Relaxed surfaces of ScNbC2 (R-3m)

Miller indices refer to the conventional cell with roughly a = 3.2 Å, c = 15.9 Å. A slab's termination, or an adsorbate's site, needn't be the most stable one. Unless it was free, the lattice is the bulk crystal's, which may come from another functional.

A (10-14) slab (8 C, 4 Nb and 4 Sc atoms), relaxed in r2SCAN:
16
Lattice="3.2021 0 0 0 6.4643 0 0 0 21.8121" pbc="T T F"
C 0 0.012 7.549
Sc 1.601 1.707 7.491
C 0 3.411 7.454
Nb 1.601 4.912 7.65
C 1.601 4.957 9.711
Nb 0 0.103 9.761
C 1.601 1.612 9.812
Sc 0 3.274 9.797
C 0 0.094 12
Sc 1.601 4.896 12.015
Nb 1.601 1.603 12.051
C 0 3.213 12.101
Nb 0 3.258 14.162
C 1.601 1.693 14.263
Sc 0 6.463 14.321
C 1.601 4.759 14.358

A (10-14) slab with H added as an adsorbate (16 C, 1 H, 8 Nb and 8 Sc atoms), relaxed in r2SCAN with the first 16 atoms held:
33
Lattice="6.4043 0 0 0 6.4643 0 0 0 21.8121" pbc="T T F"
Sc 1.601 1.707 6.241
Sc 4.803 1.707 6.241
C 0 3.411 6.204
C 3.202 3.411 6.204
C 0 0.012 6.299
C 3.202 0.012 6.299
Nb 1.601 4.912 6.4
Nb 4.803 4.912 6.4
Nb 0 0.103 8.511
Nb 3.202 0.103 8.511
Sc 0 3.274 8.547
Sc 3.202 3.274 8.547
C 1.601 4.957 8.461
C 4.803 4.957 8.461
C 1.601 1.612 8.562
C 4.803 1.612 8.562
Nb 4.803 1.597 10.75
C 3.207 0.087 10.765
C 6.4 0.087 10.765
Nb 1.601 1.602 10.797
Sc 1.601 4.912 10.788
Sc 4.803 4.896 10.76
C 0.001 3.211 10.864
C 3.201 3.211 10.864
Nb 3.245 3.204 12.897
Nb 6.361 3.204 12.897
C 1.601 1.69 13.005
C 4.803 1.701 13.047
Sc 3.224 0.003 13.05
Sc 6.383 0.003 13.05
C 4.803 4.75 13.103
C 1.601 4.787 13.199
H 1.601 5.197 14.245

A (10-14) slab with Cl added as an adsorbate (16 C, 1 Cl, 8 Nb and 8 Sc atoms), relaxed in r2SCAN with the first 16 atoms held:
33
Lattice="6.4043 0 0 0 6.4643 0 0 0 21.8121" pbc="T T F"
Sc 1.601 1.707 6.241
Sc 4.803 1.707 6.241
C 0 3.411 6.204
C 3.202 3.411 6.204
C 0 0.012 6.299
C 3.202 0.012 6.299
Nb 1.601 4.912 6.4
Nb 4.803 4.912 6.4
Nb 0 0.103 8.511
Nb 3.202 0.103 8.511
Sc 0 3.274 8.547
Sc 3.202 3.274 8.547
C 1.601 4.957 8.461
C 4.803 4.957 8.461
C 1.601 1.612 8.562
C 4.803 1.612 8.562
C 0.001 0.098 10.749
C 3.202 0.098 10.75
Nb 1.601 1.579 10.817
Nb 4.803 1.597 10.829
C 3.216 3.218 10.836
C 6.391 3.218 10.836
Sc 1.601 4.903 10.765
Sc 4.803 4.907 10.787
C 1.6 1.78 12.938
Nb 0.006 3.267 12.905
Nb 3.198 3.267 12.905
C 4.802 1.693 13.012
C 1.6 4.7 13.009
C 4.802 4.77 13.116
Sc 0.036 0.004 13.233
Sc 3.167 0.004 13.233
Cl 1.602 0.067 15.327
